Relaxed structures from a DFT study of C at the coincidence interface of Cu(111) with C-terminated 3C-SiC(-1-1-1)

They can include metastable forms and reference structures, such as a clean host or a free molecule. Learned potentials proposed many of the starting structures, and made any amorphous part.

A slab (C37Cu91Si36, net moment 8.8 μB), relaxed in r2SCAN with the first 31 atoms held:
164
Lattice="8.8487 2.1895 0 -6.3205 6.5684 0 0 0 35.66" pbc="T T F"
C 0.001 0 13.914
C 5.888 1.47 13.917
C -2.095 2.189 13.915
C 0.859 2.925 13.917
C 3.794 3.649 13.915
C -1.263 5.109 13.92
C 1.683 5.848 13.915
C 4.634 6.553 13.917
C -3.376 7.29 13.915
Si -0.4 1.71 14.564
Si 2.542 2.425 14.586
Si 5.479 3.177 14.586
Si -2.523 3.885 14.578
Si 0.427 4.629 14.578
Si 3.36 5.345 14.586
Si -4.638 6.062 14.564
Si -1.692 6.812 14.578
Si 1.25 7.555 14.564
Cu 0.001 0 16.609
Cu 1.297 2.202 16.744
Cu 6.296 2.211 16.744
Cu 3.789 6.535 16.744
Cu -1.202 2.198 16.786
Cu 3.759 2.184 16.779
Cu 2.542 4.412 16.779
Cu 5.08 4.352 16.779
Cu -3.814 6.511 16.786
Cu 1.227 6.617 16.786
Cu -2.509 4.326 16.877
Cu 0.038 4.421 16.877
Cu -1.317 6.58 16.877
C 2.951 0.73 6.5
C -2.105 2.189 6.5
C 0.844 2.919 6.5
C 3.794 3.649 6.5
C -4.212 4.379 6.5
C -1.263 5.108 6.501
C 1.687 5.838 6.5
C -6.319 6.568 6.5
C -0.42 8.027 6.5
Si -0.42 1.703 6.935
Si 2.53 2.433 6.936
Si 5.479 3.162 6.936
Si -2.526 3.892 6.936
Si 0.423 4.622 6.936
Si 3.373 5.352 6.936
Si -4.633 6.081 6.935
Si -1.684 6.811 6.937
Si 1.266 7.541 6.936
C -0.42 1.703 8.88
C 2.529 2.433 8.88
C 5.479 3.161 8.88
C -2.526 3.891 8.88
C 0.423 4.623 8.88
C 3.374 5.352 8.88
C -4.633 6.082 8.88
C -1.685 6.811 8.881
C 1.265 7.541 8.88
Si 1.265 1.216 9.495
Si 4.213 1.945 9.496
Si 7.165 2.676 9.495
Si -0.839 3.406 9.497
Si 2.109 4.137 9.496
Si 5.059 4.864 9.496
Si -2.948 5.593 9.497
Si 0 6.326 9.497
Si 2.951 7.055 9.495
C 1.265 1.216 11.39
C 4.211 1.945 11.392
C 7.165 2.676 11.39
C -0.837 3.407 11.393
C 2.11 4.139 11.392
C 5.061 4.863 11.392
C -2.949 5.591 11.393
C -0.001 6.329 11.393
C 2.951 7.055 11.39
Si 0.001 0 12.015
Si 5.897 1.464 12.023
Si -2.1 2.19 12.022
Si 0.85 2.92 12.023
Si 3.794 3.649 12.023
Si -1.262 5.109 12.028
Si 1.684 5.843 12.023
Si 4.635 6.563 12.023
Si -3.372 7.293 12.022
Cu 0.016 1.45 18.832
Cu -5.071 5.824 18.832
Cu 1.262 8.043 18.834
Cu 2.538 1.444 18.868
Cu 5.059 1.478 18.889
Cu -1.25 3.643 18.899
Cu 1.281 3.634 18.889
Cu 3.792 3.647 18.887
Cu 6.327 3.662 18.871
Cu -2.538 5.825 18.899
Cu -0.005 5.847 18.903
Cu 2.512 5.833 18.871
Cu 5.036 5.827 18.888
Cu 1.259 0.717 20.914
Cu -2.533 2.917 20.946
Cu 0.004 2.906 20.939
Cu 2.533 2.903 20.94
Cu 5.061 2.924 20.944
Cu 7.588 2.918 20.92
Cu -3.809 5.098 20.937
Cu 1.26 5.097 20.948
Cu 3.78 5.1 20.944
Cu -2.528 7.291 20.94
Cu 0.002 7.302 20.941
Cu 2.52 7.294 20.92
Cu -1.27 5.1 20.953
Cu -1.274 2.181 23.004
Cu 1.26 2.175 22.987
Cu 3.797 2.179 22.995
Cu 6.322 2.183 23
Cu -2.545 4.371 23.007
Cu -0.016 4.367 23.004
Cu 2.522 4.361 23.004
Cu 5.05 4.37 23.007
Cu -3.801 6.557 22.989
Cu -1.268 6.56 22.999
Cu 1.258 6.554 23.003
Cu 3.777 6.554 23
Cu 2.52 8.746 22.993
Cu 2.526 1.447 25.04
Cu 1.242 3.638 25.047
Cu 5.056 1.44 25.065
Cu -0.004 1.451 25.053
Cu -1.299 3.645 25.081
Cu 3.792 3.624 25.073
Cu 6.311 3.628 25.083
Cu -5.065 5.824 25.059
Cu -2.542 5.828 25.067
Cu -0.018 5.825 25.074
Cu 2.524 5.814 25.072
Cu 5.039 5.815 25.075
Cu 1.262 8.012 25.066
Cu 1.287 0.724 27.101
Cu -0.057 2.939 27.092
Cu 2.476 2.905 27.082
Cu 7.623 2.911 27.116
Cu -3.804 5.064 27.112
Cu 1.242 5.092 27.108
Cu -2.543 7.282 27.11
Cu 0.019 7.285 27.129
Cu 2.543 7.266 27.118
Cu 5.051 2.844 27.158
Cu -2.582 2.87 27.157
Cu 3.789 5.037 27.151
Cu -1.297 5.141 27.167
Cu 1.05 2.194 29.12
Cu -3.748 6.444 29.143
Cu -6.116 6.476 29.144
Cu 3.354 2.126 29.213
Cu -1.313 2.227 29.163
Cu -2.536 4.337 29.171
Cu 2.44 4.349 29.153
Cu -0.064 4.444 29.165
Cu 3.85 6.426 29.168
Cu 1.342 6.507 29.158
Cu 6.75 2.158 29.253
Cu 5.015 4.11 29.322
Cu -1.237 6.811 29.277
C 5.045 2.176 29.79

A slab (C37Cu90Si36, net moment 4.9 μB), relaxed in r2SCAN with the first 31 atoms held:
163
Lattice="8.8487 2.1895 0 -6.3205 6.5684 0 0 0 35.66" pbc="T T F"
C 0.001 0 13.914
C 5.888 1.47 13.917
C -2.095 2.189 13.915
C 0.859 2.925 13.917
C 3.794 3.649 13.915
C -1.263 5.109 13.92
C 1.683 5.848 13.915
C 4.634 6.553 13.917
C -3.376 7.29 13.915
Si -0.4 1.71 14.564
Si 2.542 2.425 14.586
Si 5.479 3.177 14.586
Si -2.523 3.885 14.578
Si 0.427 4.629 14.578
Si 3.36 5.345 14.586
Si -4.638 6.062 14.564
Si -1.692 6.812 14.578
Si 1.25 7.555 14.564
Cu 0.001 0 16.609
Cu 1.297 2.202 16.744
Cu 6.296 2.211 16.744
Cu 3.789 6.535 16.744
Cu -1.202 2.198 16.786
Cu 3.759 2.184 16.779
Cu 2.542 4.412 16.779
Cu 5.08 4.352 16.779
Cu -3.814 6.511 16.786
Cu 1.227 6.617 16.786
Cu -2.509 4.326 16.877
Cu 0.038 4.421 16.877
Cu -1.317 6.58 16.877
C -0.837 3.39 5.965
C -0.002 0.014 6.375
C -1.923 2.375 6.373
C 0.598 2.999 6.373
C 3.79 3.668 6.416
C -1.201 4.862 6.379
C -3.384 7.288 6.426
C -0.401 8.025 6.426
C -4.219 4.393 6.554
C 1.688 5.854 6.554
Si 2.454 2.455 6.79
Si 5.536 3.217 6.79
Si -1.667 6.743 6.795
Si -4.699 6.108 6.913
Si 1.312 7.595 6.913
Si 3.373 5.354 6.953
Si -0.386 1.567 7.085
Si -2.597 3.921 7.141
Si 0.473 4.682 7.141
C 2.495 2.445 8.774
C 5.504 3.187 8.774
C -1.676 6.778 8.775
C -0.42 1.705 8.938
C 3.375 5.348 8.893
C -4.625 6.083 8.876
C 1.258 7.539 8.876
C -2.527 3.892 8.971
C 0.425 4.625 8.971
Si 4.214 1.946 9.374
Si 1.277 1.213 9.498
Si 7.157 2.667 9.498
Si 2.122 4.126 9.514
Si 5.053 4.848 9.514
Si -2.953 5.614 9.511
Si -0.004 6.347 9.511
Si 2.949 7.064 9.495
Si -0.837 3.398 9.562
C 4.212 1.946 11.321
C 1.274 1.22 11.391
C 7.156 2.676 11.39
C -0.836 3.406 11.429
C 2.116 4.131 11.399
C 5.059 4.853 11.399
C -2.944 5.6 11.399
C -0.01 6.334 11.399
C 2.951 7.055 11.39
Si 0.001 0.001 12.013
Si 2.956 0.733 12.015
Si 5.887 1.468 12.016
Si -2.102 2.186 12.034
Si 0.854 2.917 12.034
Si 3.797 3.637 12.019
Si -1.263 5.114 12.04
Si 1.683 5.844 12.022
Si 4.635 6.564 12.022
Cu 0.018 1.448 18.832
Cu -5.069 5.823 18.834
Cu 1.264 8.042 18.833
Cu 2.54 1.443 18.87
Cu 5.061 1.476 18.89
Cu -1.25 3.642 18.901
Cu 1.283 3.633 18.889
Cu 3.794 3.646 18.889
Cu 6.327 3.66 18.87
Cu -2.535 5.823 18.9
Cu -0.003 5.847 18.9
Cu 2.514 5.833 18.87
Cu 5.038 5.826 18.889
Cu 1.264 0.715 20.917
Cu -2.532 2.911 20.945
Cu 0.009 2.899 20.937
Cu 2.534 2.9 20.945
Cu 5.058 2.92 20.946
Cu 7.589 2.913 20.917
Cu -3.804 5.097 20.938
Cu 1.264 5.095 20.945
Cu 3.78 5.098 20.946
Cu -2.525 7.29 20.944
Cu 0.003 7.3 20.939
Cu 2.523 7.294 20.918
Cu -1.264 5.098 20.953
Cu -1.265 2.172 22.997
Cu 1.263 2.169 23.005
Cu 3.791 2.174 23.006
Cu 6.32 2.18 22.995
Cu -2.535 4.365 23.003
Cu -0.003 4.359 23.001
Cu 2.519 4.36 23.006
Cu 5.049 4.368 23.006
Cu -3.797 6.555 22.998
Cu -1.264 6.555 22.999
Cu 1.262 6.557 22.993
Cu 3.782 6.556 22.998
Cu 2.526 8.746 22.991
Cu -0.004 1.442 25.073
Cu 2.521 1.443 25.075
Cu 5.051 1.441 25.059
Cu -1.266 3.626 25.063
Cu 1.256 3.626 25.076
Cu 3.778 3.629 25.064
Cu 6.312 3.631 25.061
Cu -5.062 5.828 25.061
Cu -2.532 5.823 25.063
Cu -0.003 5.818 25.058
Cu 2.519 5.822 25.062
Cu 5.048 5.824 25.063
Cu 1.258 8.014 25.056
Cu -2.537 2.898 27.111
Cu 5.043 2.896 27.107
Cu 7.581 2.9 27.118
Cu -3.804 5.087 27.112
Cu -1.272 5.079 27.109
Cu 1.256 5.074 27.12
Cu 3.784 5.082 27.111
Cu -2.542 7.277 27.121
Cu -0.007 7.273 27.108
Cu 2.522 7.276 27.106
Cu 1.256 0.727 27.155
Cu 0.009 2.881 27.158
Cu 2.498 2.883 27.157
Cu -1.3 2.162 29.132
Cu 3.807 2.162 29.13
Cu -0.021 4.375 29.132
Cu 2.531 4.375 29.133
Cu -3.788 6.523 29.133
Cu 2.504 8.711 29.128
Cu 6.317 2.162 29.157
Cu -2.533 4.346 29.161
Cu 5.037 4.353 29.159
Cu -1.275 6.548 29.159
Cu 1.252 6.536 29.158
Cu 3.788 6.551 29.159

A slab (C37Cu91Si36, net moment 6.8 μB), relaxed in r2SCAN with the first 31 atoms held:
164
Lattice="8.8487 2.1895 0 -6.3205 6.5684 0 0 0 35.66" pbc="T T F"
C 0.001 0 13.914
C 5.888 1.47 13.917
C -2.095 2.189 13.915
C 0.859 2.925 13.917
C 3.794 3.649 13.915
C -1.263 5.109 13.92
C 1.683 5.848 13.915
C 4.634 6.553 13.917
C -3.376 7.29 13.915
Si -0.4 1.71 14.564
Si 2.542 2.425 14.586
Si 5.479 3.177 14.586
Si -2.523 3.885 14.578
Si 0.427 4.629 14.578
Si 3.36 5.345 14.586
Si -4.638 6.062 14.564
Si -1.692 6.812 14.578
Si 1.25 7.555 14.564
Cu 0.001 0 16.609
Cu 1.297 2.202 16.744
Cu 6.296 2.211 16.744
Cu 3.789 6.535 16.744
Cu -1.202 2.198 16.786
Cu 3.759 2.184 16.779
Cu 2.542 4.412 16.779
Cu 5.08 4.352 16.779
Cu -3.814 6.511 16.786
Cu 1.227 6.617 16.786
Cu -2.509 4.326 16.877
Cu 0.038 4.421 16.877
Cu -1.317 6.58 16.877
C 5.479 3.162 5.602
C 5.84 1.705 6.365
C 4.037 3.578 6.365
C 6.561 4.202 6.366
C -4.213 4.385 6.442
C -6.312 6.566 6.441
C -3.374 7.294 6.442
C 0.846 2.913 6.475
C -1.269 5.11 6.475
C 1.692 5.843 6.475
Si -0.485 1.678 6.86
Si 2.599 2.441 6.86
Si -2.553 3.828 6.861
Si 0.423 4.622 6.924
Si 3.427 5.308 6.86
Si -4.633 6.081 6.891
Si -1.673 6.88 6.86
Si 1.224 7.597 6.859
Si 5.479 3.161 7.453
C -0.437 1.702 8.83
C 2.546 2.441 8.83
C -2.527 3.873 8.831
C 3.384 5.337 8.83
C -4.633 6.081 8.838
C -1.677 6.827 8.831
C 1.251 7.551 8.83
C 0.424 4.623 8.864
C 5.479 3.161 9.188
Si 1.264 1.224 9.446
Si -2.94 5.591 9.449
Si 2.946 7.049 9.446
Si -0.842 3.403 9.473
Si 2.113 4.136 9.473
Si -0.001 6.33 9.473
Si 4.176 1.909 9.568
Si 7.215 2.661 9.566
Si 5.047 4.914 9.568
C 1.266 1.216 11.362
C 4.195 1.929 11.434
C 7.188 2.67 11.432
C -0.838 3.405 11.376
C 2.112 4.139 11.376
C 5.055 4.885 11.434
C -2.949 5.591 11.364
C -0.001 6.33 11.376
C 2.951 7.055 11.362
Si -2.094 2.195 12.033
Si 0.851 2.919 12.012
Si 3.788 3.651 12.034
Si -4.218 4.39 12.028
Si -1.264 5.109 12.017
Si 1.685 5.844 12.011
Si -6.302 6.564 12.021
Si -3.384 7.281 12.028
Si -0.421 8.026 12.033
Cu 0.018 1.449 18.833
Cu -5.07 5.824 18.832
Cu 1.263 8.043 18.833
Cu 2.539 1.443 18.871
Cu 5.06 1.476 18.89
Cu -1.25 3.642 18.9
Cu 1.283 3.633 18.889
Cu 3.793 3.645 18.887
Cu 6.327 3.66 18.87
Cu -2.535 5.824 18.9
Cu -0.003 5.848 18.901
Cu 2.514 5.833 18.871
Cu 5.038 5.826 18.889
Cu 1.262 0.716 20.917
Cu -2.532 2.914 20.945
Cu 0.008 2.903 20.938
Cu 2.535 2.902 20.945
Cu 5.059 2.921 20.945
Cu 7.589 2.915 20.918
Cu -3.806 5.098 20.937
Cu 1.263 5.097 20.946
Cu 3.78 5.099 20.945
Cu -2.526 7.29 20.945
Cu 0.003 7.301 20.94
Cu 2.521 7.294 20.918
Cu -1.265 5.1 20.953
Cu -1.268 2.175 22.997
Cu 1.262 2.17 22.998
Cu 3.793 2.175 23.005
Cu 6.321 2.181 22.998
Cu -2.538 4.368 23.002
Cu -0.005 4.362 23.002
Cu 2.52 4.36 23.006
Cu 5.049 4.369 23.005
Cu -3.8 6.554 22.997
Cu -1.266 6.557 23.002
Cu 1.26 6.556 22.997
Cu 3.78 6.555 22.998
Cu 2.523 8.744 22.992
Cu -0.007 1.443 25.064
Cu 2.522 1.444 25.065
Cu 5.052 1.445 25.066
Cu -1.274 3.633 25.065
Cu 1.254 3.631 25.066
Cu 3.784 3.634 25.067
Cu 6.312 3.635 25.064
Cu -5.065 5.823 25.063
Cu -2.536 5.825 25.065
Cu -0.007 5.823 25.065
Cu 2.518 5.822 25.064
Cu 5.046 5.826 25.065
Cu 1.257 8.013 25.063
Cu 1.254 0.707 27.121
Cu -2.542 2.897 27.122
Cu -0.013 2.895 27.122
Cu 2.516 2.897 27.122
Cu 5.045 2.897 27.122
Cu 7.573 2.897 27.12
Cu -3.803 5.088 27.122
Cu -1.275 5.085 27.123
Cu 1.253 5.084 27.123
Cu 3.781 5.088 27.122
Cu -2.537 7.277 27.123
Cu -0.009 7.275 27.123
Cu 2.517 7.276 27.121
Cu -1.277 2.165 29.164
Cu 1.252 2.165 29.164
Cu 3.78 2.165 29.164
Cu 6.308 2.164 29.163
Cu -2.54 4.355 29.165
Cu -0.012 4.354 29.166
Cu 2.517 4.355 29.164
Cu 5.044 4.354 29.163
Cu -3.803 6.545 29.164
Cu -1.275 6.543 29.165
Cu 1.254 6.543 29.165
Cu 3.782 6.545 29.163
Cu 2.517 8.734 29.163

A slab (C37Cu90Si36, net moment 8.8 μB), relaxed in r2SCAN with the first 31 atoms held:
163
Lattice="8.8487 2.1895 0 -6.3205 6.5684 0 0 0 35.66" pbc="T T F"
C 0.001 0 13.914
C 5.888 1.47 13.917
C -2.095 2.189 13.915
C 0.859 2.925 13.917
C 3.794 3.649 13.915
C -1.263 5.109 13.92
C 1.683 5.848 13.915
C 4.634 6.553 13.917
C -3.376 7.29 13.915
Si -0.4 1.71 14.564
Si 2.542 2.425 14.586
Si 5.479 3.177 14.586
Si -2.523 3.885 14.578
Si 0.427 4.629 14.578
Si 3.36 5.345 14.586
Si -4.638 6.062 14.564
Si -1.692 6.812 14.578
Si 1.25 7.555 14.564
Cu 0.001 0 16.609
Cu 1.297 2.202 16.744
Cu 6.296 2.211 16.744
Cu 3.789 6.535 16.744
Cu -1.202 2.198 16.786
Cu 3.759 2.184 16.779
Cu 2.542 4.412 16.779
Cu 5.08 4.352 16.779
Cu -3.814 6.511 16.786
Cu 1.227 6.617 16.786
Cu -2.509 4.326 16.877
Cu 0.038 4.421 16.877
Cu -1.317 6.58 16.877
C 0.002 0 6.5
C 2.951 0.73 6.5
C 5.9 1.459 6.5
C -2.106 2.189 6.5
C 0.844 2.92 6.5
C 3.794 3.649 6.5
C -4.212 4.379 6.5
C -1.263 5.109 6.501
C 1.687 5.839 6.5
Si -0.42 1.703 6.936
Si 2.53 2.433 6.936
Si 5.479 3.162 6.936
Si -2.526 3.892 6.937
Si 0.423 4.623 6.937
Si 3.373 5.352 6.936
Si -4.633 6.082 6.936
Si -1.684 6.812 6.937
Si 1.266 7.542 6.936
C -0.42 1.703 8.88
C 2.529 2.434 8.88
C 5.479 3.162 8.881
C -2.526 3.892 8.881
C 0.423 4.624 8.881
C 3.374 5.352 8.88
C -4.633 6.082 8.88
C -1.685 6.812 8.881
C 1.265 7.542 8.88
Si 1.265 1.217 9.495
Si 4.214 1.946 9.497
Si 7.165 2.676 9.495
Si -0.84 3.407 9.497
Si 2.109 4.138 9.496
Si 5.059 4.865 9.497
Si -2.948 5.594 9.497
Si 0 6.327 9.497
Si 2.951 7.055 9.495
C 1.266 1.216 11.39
C 4.211 1.946 11.393
C 7.165 2.676 11.39
C -0.837 3.407 11.393
C 2.11 4.14 11.392
C 5.06 4.863 11.393
C -2.949 5.591 11.393
C -0.001 6.329 11.393
C 2.951 7.055 11.39
Si 0.001 0 12.015
Si 5.897 1.464 12.023
Si -2.099 2.19 12.022
Si 0.85 2.92 12.023
Si 3.794 3.649 12.023
Si -1.263 5.109 12.028
Si 1.684 5.843 12.022
Si 4.634 6.564 12.022
Si -3.372 7.293 12.023
Cu 0.017 1.447 18.832
Cu -5.071 5.824 18.829
Cu 1.263 8.042 18.832
Cu 2.54 1.443 18.87
Cu 5.059 1.476 18.891
Cu -1.251 3.642 18.899
Cu 1.283 3.632 18.888
Cu 3.795 3.645 18.89
Cu 6.326 3.659 18.871
Cu -2.535 5.824 18.9
Cu -0.004 5.848 18.901
Cu 2.515 5.832 18.87
Cu 5.038 5.826 18.888
Cu 1.263 0.713 20.916
Cu -2.534 2.914 20.944
Cu 0.008 2.9 20.931
Cu 2.537 2.901 20.944
Cu 7.588 2.911 20.917
Cu -3.807 5.1 20.933
Cu 1.266 5.097 20.941
Cu 3.786 5.1 20.949
Cu -2.526 7.291 20.945
Cu 0.004 7.302 20.941
Cu 2.524 7.292 20.916
Cu 5.061 2.92 20.953
Cu -1.266 5.101 20.952
Cu -1.269 2.171 22.985
Cu 1.263 2.166 22.989
Cu 3.793 2.175 23.013
Cu 6.322 2.179 23.009
Cu -2.543 4.368 22.997
Cu -0.004 4.361 22.986
Cu 2.53 4.36 23.001
Cu 5.052 4.368 23.021
Cu -3.798 6.556 23
Cu -1.267 6.56 22.999
Cu 1.264 6.552 22.993
Cu 3.787 6.556 23.005
Cu 2.524 8.736 22.989
Cu -0.009 1.43 25.045
Cu -1.281 3.63 25.037
Cu 1.269 3.633 25.03
Cu 2.518 1.446 25.079
Cu 5.053 1.44 25.073
Cu 3.777 3.622 25.094
Cu 6.316 3.63 25.077
Cu -5.061 5.831 25.072
Cu -2.535 5.824 25.064
Cu -0.007 5.819 25.052
Cu 2.533 5.82 25.062
Cu 5.049 5.818 25.087
Cu 1.262 8.003 25.067
Cu 0.008 2.927 27.021
Cu -2.503 2.889 27.144
Cu 5.043 2.893 27.131
Cu 7.589 2.892 27.121
Cu -3.8 5.082 27.128
Cu -1.278 5.098 27.111
Cu 1.27 5.12 27.092
Cu 3.793 5.063 27.148
Cu -2.541 7.276 27.125
Cu 0 7.281 27.124
Cu 2.54 7.271 27.12
Cu 1.25 0.713 27.17
Cu 2.469 2.861 27.199
C 1.047 3.011 28.707
Cu -0.913 2.187 29.123
Cu 3.829 2.17 29.163
Cu 6.379 2.226 29.165
Cu -2.504 4.344 29.171
Cu 2.485 4.31 29.197
Cu 5.112 4.354 29.171
Cu -0.038 4.506 29.198
Cu -3.762 6.491 29.151
Cu 3.806 6.49 29.176
Cu -1.266 6.609 29.17
Cu 1.273 6.573 29.177
Cu 2.563 8.652 29.163

A slab (C37Cu91Si36, net moment 8.8 μB), relaxed in r2SCAN with the first 31 atoms held:
164
Lattice="8.8487 2.1895 0 -6.3205 6.5684 0 0 0 35.66" pbc="T T F"
C 0.001 0 13.914
C 5.888 1.47 13.917
C -2.095 2.189 13.915
C 0.859 2.925 13.917
C 3.794 3.649 13.915
C -1.263 5.109 13.92
C 1.683 5.848 13.915
C 4.634 6.553 13.917
C -3.376 7.29 13.915
Si -0.4 1.71 14.564
Si 2.542 2.425 14.586
Si 5.479 3.177 14.586
Si -2.523 3.885 14.578
Si 0.427 4.629 14.578
Si 3.36 5.345 14.586
Si -4.638 6.062 14.564
Si -1.692 6.812 14.578
Si 1.25 7.555 14.564
Cu 0.001 0 16.609
Cu 1.297 2.202 16.744
Cu 6.296 2.211 16.744
Cu 3.789 6.535 16.744
Cu -1.202 2.198 16.786
Cu 3.759 2.184 16.779
Cu 2.542 4.412 16.779
Cu 5.08 4.352 16.779
Cu -3.814 6.511 16.786
Cu 1.227 6.617 16.786
Cu -2.509 4.326 16.877
Cu 0.038 4.421 16.877
Cu -1.317 6.58 16.877
C 0.001 0 6.5
C 2.95 0.73 6.5
C -2.106 2.189 6.5
C 0.844 2.919 6.5
C 3.793 3.649 6.5
C -4.212 4.379 6.5
C -1.263 5.108 6.501
C 1.687 5.838 6.5
C -0.42 8.027 6.5
Si -0.42 1.703 6.936
Si 2.529 2.433 6.936
Si 5.479 3.162 6.936
Si -2.527 3.892 6.937
Si 0.423 4.622 6.937
Si 3.373 5.352 6.936
Si -4.634 6.082 6.936
Si -1.685 6.811 6.937
Si 1.265 7.541 6.936
C -0.42 1.703 8.88
C 2.529 2.433 8.88
C 5.478 3.161 8.88
C -2.526 3.891 8.881
C 0.423 4.623 8.881
C 3.373 5.352 8.88
C -4.634 6.081 8.88
C -1.686 6.811 8.881
C 1.265 7.541 8.88
Si 1.265 1.216 9.495
Si 4.213 1.945 9.496
Si 7.164 2.676 9.495
Si -0.84 3.406 9.497
Si 2.108 4.137 9.496
Si 5.059 4.864 9.497
Si -2.949 5.593 9.497
Si 0 6.326 9.497
Si 2.951 7.055 9.495
C 1.265 1.216 11.39
C 4.211 1.945 11.392
C 7.165 2.676 11.391
C -0.837 3.407 11.393
C 2.109 4.139 11.392
C 5.06 4.863 11.393
C -2.95 5.591 11.393
C -0.002 6.328 11.393
C 2.95 7.055 11.39
Si 0.001 0 12.015
Si 5.897 1.464 12.023
Si -2.1 2.19 12.023
Si 0.85 2.92 12.023
Si 3.794 3.649 12.023
Si -1.263 5.109 12.028
Si 1.683 5.843 12.022
Si 4.634 6.563 12.023
Si -3.372 7.293 12.022
Cu 0.015 1.451 18.831
Cu -5.072 5.826 18.832
Cu 1.26 8.045 18.833
Cu 2.538 1.445 18.872
Cu 5.058 1.479 18.89
Cu -1.251 3.643 18.9
Cu 1.281 3.635 18.889
Cu 3.793 3.646 18.889
Cu 6.324 3.66 18.871
Cu -2.537 5.825 18.899
Cu -0.004 5.848 18.9
Cu 2.512 5.834 18.869
Cu 5.038 5.826 18.89
Cu 1.261 0.719 20.915
Cu -2.535 2.914 20.947
Cu 0.005 2.904 20.937
Cu 2.533 2.905 20.948
Cu 7.587 2.917 20.915
Cu -3.809 5.099 20.935
Cu 1.26 5.098 20.945
Cu 3.776 5.1 20.942
Cu -2.528 7.292 20.942
Cu -0.002 7.303 20.942
Cu 2.516 7.296 20.915
Cu 5.056 2.922 20.952
Cu -1.268 5.103 20.951
Cu -1.268 2.176 22.998
Cu 1.258 2.172 22.998
Cu 3.787 2.174 23.007
Cu 6.321 2.184 22.999
Cu -2.542 4.369 23.001
Cu -0.009 4.364 22.999
Cu 2.516 4.366 23.007
Cu 5.043 4.375 23.006
Cu -3.803 6.555 22.993
Cu -1.272 6.557 23.005
Cu 1.256 6.559 22.997
Cu 3.775 6.557 22.994
Cu 2.52 8.747 22.988
Cu -0.008 1.442 25.069
Cu 2.515 1.439 25.067
Cu 5.05 1.444 25.06
Cu -1.277 3.636 25.063
Cu 1.248 3.633 25.066
Cu 3.775 3.636 25.062
Cu 6.308 3.641 25.059
Cu -5.07 5.824 25.058
Cu -2.544 5.825 25.07
Cu -0.012 5.822 25.064
Cu 2.514 5.828 25.07
Cu 5.038 5.833 25.068
Cu 1.258 8.016 25.066
Cu 1.246 0.698 27.136
Cu -2.554 2.912 27.115
Cu -0.019 2.895 27.121
Cu 2.505 2.888 27.115
Cu 5.04 2.902 27.097
Cu 7.566 2.903 27.12
Cu -3.817 5.1 27.138
Cu -1.282 5.092 27.122
Cu 1.251 5.09 27.12
Cu 3.774 5.09 27.122
Cu -2.539 7.28 27.122
Cu -0.001 7.28 27.116
Cu 2.524 7.285 27.136
Cu -1.311 2.196 29.148
Cu 3.794 2.183 29.146
Cu 6.28 2.179 29.145
Cu 2.498 4.319 29.147
Cu 5.038 4.335 29.146
Cu -1.241 6.555 29.149
Cu 1.237 2.172 29.173
Cu 8.738 2.222 29.239
Cu -2.536 4.363 29.173
Cu -0.018 4.356 29.154
Cu 3.772 6.443 29.243
Cu 1.246 6.535 29.171
Cu -3.712 6.601 29.239
C -5.071 5.825 30.176
